Relaxed surfaces of LiInHfS4 (P4122)

Miller indices refer to the conventional cell with roughly a = 7.5 Å, c = 10.6 Å. A slab's termination, or an adsorbate's site, needn't be the most stable one. Unless it was free, the lattice is the bulk crystal's, which may come from another functional.

A (110) slab (8 Hf, 8 In, 8 Li and 32 S atoms), relaxed in r2SCAN+rVV10:
56
Lattice="10.4964 0 0 0 10.6936 0 0 0 25.5932" pbc="T T F"
Li 9.184 0 7.973
S 2.735 1.311 8.44
S 5.138 9.382 8.44
S 7.69 1.626 8.709
S 10.302 4.079 8.688
S 8.067 6.615 8.688
S 0.182 9.067 8.709
In 5.145 1.141 8.97
S 5.397 4.088 8.952
S 2.475 6.606 8.952
In 2.727 9.552 8.97
Hf 7.865 4.215 9.159
Hf 0.007 6.478 9.159
Li 1.396 2.627 9.952
Li 6.476 8.067 9.952
In 7.91 1.295 11.379
Hf 5.157 4.033 11.394
Hf 2.716 6.66 11.394
In 10.459 9.399 11.379
S 10.473 1.287 11.537
S 5.327 1.489 11.491
S 7.764 4.021 11.55
S 2.678 4.094 11.517
S 5.195 6.6 11.517
S 0.109 6.673 11.55
S 2.545 9.204 11.491
S 7.896 9.406 11.537
Li 3.936 0 12.675
Li 9.184 5.347 12.919
S 2.515 1.326 14.043
S 5.357 9.368 14.043
S 7.926 1.253 14.076
S 0.079 3.857 14.102
S 5.225 4.06 14.057
S 2.648 6.634 14.057
S 7.793 6.836 14.102
S 10.443 9.441 14.076
Hf 10.405 1.313 14.199
In 2.662 4.052 14.214
In 5.211 6.642 14.214
Hf 7.964 9.38 14.199
Li 6.644 2.72 15.641
Li 1.228 7.974 15.641
Hf 2.617 1.132 16.434
Hf 5.255 9.562 16.434
S 0.149 1.259 16.641
In 10.393 4.205 16.623
In 7.975 6.488 16.623
S 7.724 9.435 16.641
S 5.054 1.268 16.905
S 2.442 3.72 16.884
S 5.43 6.973 16.884
S 2.818 9.425 16.905
S 7.983 4.035 17.153
S 10.386 6.658 17.153
Li 3.936 5.347 17.621

A (110) slab (8 Hf, 8 In, 8 Li and 32 S atoms), relaxed in r2SCAN+rVV10:
56
Lattice="10.4964 0 0 0 10.6936 0 0 0 25.6936" pbc="T T F"
S 2.509 3.781 8.621
S 5.409 6.984 8.563
S 0.042 1.353 8.676
Li 7.564 1.578 8.707
S 7.647 9.609 8.704
S 5.055 1.271 8.793
S 2.704 9.51 8.8
S 7.964 4.055 8.948
S 10.329 6.616 8.95
Hf 2.449 1.349 9.123
In 0.059 3.893 9.117
In 7.828 7.069 9.119
Hf 5.213 9.388 9.135
Li 3.952 5.384 9.847
Li 9.284 10.632 10.205
In 5.217 1.452 11.438
Hf 7.785 4.035 11.413
S 2.589 1.244 11.533
S 7.813 1.492 11.528
Hf 0.027 6.631 11.455
In 2.534 9.272 11.458
S 5.138 9.463 11.543
S 5.275 4.061 11.583
S 7.943 6.59 11.625
S 2.531 6.656 11.592
S 10.479 9.175 11.637
S 10.35 4.11 11.667
Li 6.518 8.019 12.823
Li 1.27 2.675 12.871
S 5.102 6.584 14.027
S 5.231 1.518 14.056
S 7.779 4.038 14.102
S 2.695 4.104 14.069
S 0.026 6.633 14.111
S 10.386 1.231 14.15
In 7.782 1.422 14.236
Hf 5.275 4.062 14.239
S 2.565 9.202 14.165
S 7.838 9.449 14.161
Hf 2.537 6.658 14.28
In 10.465 9.242 14.255
Li 4.036 0.061 15.489
Li 9.2 5.31 15.847
Hf 10.461 1.306 16.559
In 2.579 3.625 16.575
In 5.307 6.801 16.576
Hf 7.698 9.344 16.57
S 5.081 4.078 16.744
S 2.716 6.638 16.746
S 7.952 1.183 16.894
S 10.303 9.422 16.9
S 2.399 1.084 16.99
Li 2.316 9.116 16.986
S 5.29 9.341 17.018
S 0.161 3.71 17.131
S 7.758 6.913 17.072

A (001) slab (8 Hf, 8 In, 8 Li and 32 S atoms), relaxed in r2SCAN+rVV10 with the first 26 atoms held:
56
Lattice="7.5616 0 0 0 15.1231 0 0 0 25.4964" pbc="T T F"
S 5.606 3.836 11.353
Hf 3.781 5.624 11.436
In 0 5.68 11.436
S 5.606 7.415 11.402
S 5.606 11.398 11.353
In 0 13.242 11.436
Hf 3.781 13.185 11.436
S 5.606 14.976 11.402
S 1.955 3.836 11.519
S 1.956 7.415 11.471
S 1.955 11.398 11.519
S 1.956 14.976 11.471
Li 5.707 1.855 12.748
Li 5.707 9.416 12.748
S 0.147 5.606 14.026
S 3.725 5.606 13.977
S 0.147 13.167 14.026
S 3.725 13.168 13.977
In 1.882 0 14.06
S 0.147 1.956 14.095
S 3.725 1.955 14.144
Hf 1.938 3.781 14.06
In 1.882 7.562 14.06
S 0.147 9.517 14.095
S 3.725 9.517 14.144
Hf 1.938 11.342 14.06
S 4.183 1.896 8.334
S 4.172 9.406 8.34
Li 1.643 11.878 8.545
S 0.085 2.346 8.662
S 7.372 5.782 8.721
S 0.076 9.866 8.652
S 7.263 13.335 8.718
Hf 5.63 3.829 8.946
S 3.781 12.981 8.905
In 6.088 0.477 8.999
S 3.842 5.515 8.956
In 5.993 7.837 8.952
Hf 5.628 11.314 8.959
Li 2.175 1.926 9.833
Li 2.154 9.254 9.9
Li 5.82 5.384 15.558
Li 5.686 12.973 15.666
In 7.196 1.55 16.536
Hf 3.79 1.886 16.545
In 7.148 9.036 16.503
Hf 3.74 9.536 16.543
S 2.078 11.296 16.545
S 2.104 3.769 16.579
S 1.785 0.267 16.774
S 5.2 7.451 16.834
S 1.779 7.797 16.784
S 5.295 15.081 16.84
Li 3.257 5.836 16.973
S 5.668 3.434 17.135
S 5.7 10.904 17.176

A (210) slab (16 Hf, 16 In, 16 Li and 64 S atoms), relaxed in r2SCAN+rVV10:
112
Lattice="10.4964 0 0 0 16.9081 0 0 0 28.5423" pbc="T T F"
S 5.526 1.287 7.339
S 10.18 0.838 7.476
S 3.003 11.935 7.668
In 7.902 1.424 8.018
S 7.602 3.869 8.349
S 2.705 3.546 8.382
S 7.615 12.031 8.432
Li 4.326 16.443 8.476
Hf 5.184 3.353 8.694
In 5.072 12.059 8.654
S 0.072 6 9.038
Li 7.512 6.226 9.099
S 10.312 14.384 9.136
S 5.045 5.878 9.209
Hf 2.468 5.831 9.519
Li 1.583 12.51 9.489
S 5.449 14.547 9.479
Hf 7.954 14.225 9.664
Hf 10.459 16.788 9.693
S 2.599 8.276 9.753
S 2.503 16.857 10.013
Li 9.32 4.214 10.09
S 7.931 16.755 10.082
S 8.006 8.382 10.166
In 0.156 8.225 10.271
S 10.428 2.269 10.848
In 2.47 2.479 10.835
In 7.876 10.895 10.772
S 10.487 10.804 10.894
S 5.14 2.583 10.969
S 5.303 11.144 11.054
Li 3.857 9.234 11.561
S 2.663 13.581 11.672
Li 6.546 0.782 11.834
S 2.581 4.981 11.782
In 5.218 5.145 11.766
S 7.824 5.206 11.806
Hf 5.138 13.587 11.832
S 7.776 13.437 11.901
S 0.013 16.05 12.358
Hf 2.491 16.034 12.479
Hf 7.835 7.626 12.62
S 5.082 15.987 12.644
S 5.307 7.59 12.706
S 10.403 7.638 12.769
S 2.521 1.527 13.269
In 10.376 1.564 13.333
Hf 0.019 10.124 13.342
S 7.975 10.052 13.335
S 2.547 10.114 13.489
S 7.779 1.704 13.641
Li 1.262 5.854 13.603
Li 9.238 14.441 13.595
S 10.395 4.037 14.287
In 7.835 4.218 14.286
S 5.267 4.411 14.275
S 0.018 12.497 14.267
In 2.587 12.69 14.256
S 5.147 12.871 14.255
Li 3.99 2.467 14.947
Li 6.51 11.054 14.939
S 2.531 15.204 14.901
S 7.795 6.794 15.053
Hf 5.267 6.784 15.2
S 2.726 6.856 15.208
In 5.128 15.344 15.209
S 7.769 15.381 15.273
S 0.059 9.318 15.837
S 5.155 9.27 15.773
S 10.33 0.921 15.898
Hf 2.587 9.282 15.922
Hf 7.739 0.874 16.063
S 5.261 0.858 16.184
S 2.528 3.472 16.642
Hf 10.387 3.321 16.71
S 2.576 11.702 16.737
Li 1.298 16.126 16.708
In 10.466 11.763 16.776
S 7.829 11.927 16.76
S 7.911 3.328 16.87
Li 9.106 7.674 16.982
S 0.055 5.764 17.488
S 5.239 6.104 17.648
S 10.389 14.325 17.574
In 7.719 14.429 17.708
S 5.18 14.639 17.694
In 2.628 6.013 17.771
In 5.404 8.683 18.271
S 2.758 8.526 18.376
S 7.751 0.051 18.529
S 2.683 0.153 18.46
Li 4.071 12.694 18.453
Hf 5.211 0.12 18.849
S 7.847 8.633 18.789
Hf 2.706 2.683 18.878
Hf 7.717 11.078 19.023
S 0.201 2.361 19.063
Li 6.831 4.398 19.053
S 10.293 11.03 19.333
S 5.064 2.525 19.406
Li 2.264 10.682 19.444
S 5.32 10.908 19.505
Hf 10.432 13.555 19.848
In 10.32 4.849 19.889
Li 9.574 0.465 20.066
S 2.366 4.877 20.111
S 2.353 13.039 20.193
S 7.953 13.362 20.161
In 2.654 15.484 20.524
S 8.251 4.974 20.875
S 4.932 16.07 21.067
S 0.277 15.621 21.203

A (111) slab (12 Hf, 12 In, 12 Li and 48 S atoms), relaxed in r2SCAN+rVV10 with the first 35 atoms held:
84
Lattice="10.6936 0 0 5.3468 11.7798 0 0 0 29.1816" pbc="T T F"
S 12.024 3.945 12.002
S 14.761 9.97 11.997
In 4.016 3.984 12.109
In 6.677 9.868 12.121
S 9.363 9.758 12.153
S 6.626 3.944 12.264
Li 13.417 8.095 12.711
S 1.279 0.467 13.157
In 9.363 0.427 13.312
In 6.677 6.322 13.301
S 9.363 6.432 13.268
S 6.677 0.465 13.42
S 4.067 6.22 13.424
Li 10.694 4.521 13.946
S 6.834 8.653 14.43
S 9.207 2.711 14.533
S 4.095 2.839 14.541
Hf 6.65 2.752 14.527
Hf 9.39 8.673 14.467
S 11.945 8.735 14.529
Li 2.623 0.992 15.093
S 9.442 10.924 15.645
S 6.599 5.029 15.656
Hf 4.044 5.091 15.718
Hf 11.997 11.011 15.658
S 14.554 11.052 15.653
S 12.18 5.11 15.755
Li 5.347 9.243 16.239
S 6.677 1.518 16.766
S 9.414 7.543 16.761
In 9.363 1.557 16.874
S 4.017 7.331 16.917
In 12.024 7.441 16.885
S 1.279 1.517 17.029
Li 8.07 5.668 17.475
S 12.242 6.15 7.388
S 14.244 9.241 8.401
In 11.971 8.292 8.547
S 6.585 2.052 8.55
S 1.664 2.737 8.598
S 9.606 8.857 8.736
In 4.2 2.73 9.016
S 6.823 0.066 9.208
Li 4.891 7.378 9.432
Hf 11.956 5.124 9.525
S 9.485 5.251 9.717
S 6.409 11.186 9.652
S 3.981 5.085 9.797
Li 8.847 10.805 9.826
Hf 14.658 11.14 9.882
Li 7.901 3.486 10.272
S 9.434 1.677 10.839
Hf 9.422 7.433 10.837
Hf 1.257 1.728 10.922
S 12.001 7.271 10.928
S 6.832 7.593 10.921
S 3.827 1.373 11.056
Li 10.968 11.579 11.475
S 11.958 9.823 17.925
S 4.067 3.987 17.998
S 6.683 9.991 18.021
S 9.456 3.896 18.063
In 12.163 3.854 18.074
In 9.36 9.766 18.162
Li 5.32 2.039 18.714
S 9.493 0.443 19.241
S 12.189 6.183 19.213
S 6.592 6.354 19.186
S 3.848 0.278 19.287
Hf 1.366 0.481 19.443
Hf 4.069 6.198 19.474
Li 13.686 10.178 19.537
Hf 6.587 8.787 20.073
Hf 9.32 2.818 20.217
S 6.959 2.186 20.433
S 9.051 8.518 20.431
S 11.84 2.671 20.54
S 4.178 8.416 20.532
Li 10.195 6.422 20.617
In 6.62 4.547 21.047
S 4.286 4.93 21.542
S 6.556 10.821 21.459
S 8.991 4.693 21.802
In 9.342 10.956 21.886

A (001) slab (8 Hf, 8 In, 8 Li and 32 S atoms), relaxed in r2SCAN+rVV10 with the first 16 atoms held:
56
Lattice="7.5616 0 0 0 15.1231 0 0 0 25.6629" pbc="T T F"
Li 1.855 1.855 11.519
Li 1.855 9.416 11.519
S 5.606 3.836 12.748
S 5.606 11.398 12.748
Hf 3.781 5.624 12.831
In 0 5.68 12.831
S 5.606 7.415 12.797
In 0 13.242 12.831
Hf 3.781 13.185 12.831
S 5.606 14.976 12.797
S 1.955 3.836 12.915
S 1.956 7.415 12.866
S 1.955 11.398 12.915
S 1.956 14.976 12.866
Li 5.707 1.855 14.144
Li 5.707 9.416 14.144
S 1.84 10.991 7.176
S 2.188 7.555 7.498
S 5.736 7.86 7.522
S 5.347 11.34 7.699
In 0.294 9.182 7.834
Hf 3.715 9.465 7.858
Li 1.801 12.652 8.905
Li 1.924 5.808 9.017
S 4.025 1.904 9.841
S 7.56 2.119 9.965
Hf 5.551 11.478 10.089
S 3.964 5.547 10.229
S 7.414 5.603 10.19
In 5.731 7.561 10.156
S 7.319 13.336 10.153
S 3.849 9.506 10.27
S 7.375 9.625 10.288
In 5.863 0.318 10.351
Hf 5.686 3.652 10.357
S 3.699 13.17 10.358
S 3.863 5.608 15.305
In 1.699 7.88 15.312
Hf 1.875 11.214 15.306
S 3.712 1.945 15.393
S 0.187 2.063 15.375
S 3.597 13.109 15.434
In 1.83 0 15.507
S 0.242 5.775 15.51
S 0.148 13.165 15.473
Hf 2.011 3.916 15.574
S 0.002 9.681 15.697
S 3.536 9.465 15.822
Li 5.638 13.37 16.646
Li 5.76 5.09 16.758
In 7.268 1.62 17.829
Hf 3.847 1.903 17.805
S 2.214 3.779 17.964
S 1.825 0.299 18.141
S 5.374 15.116 18.165
S 5.722 3.43 18.487
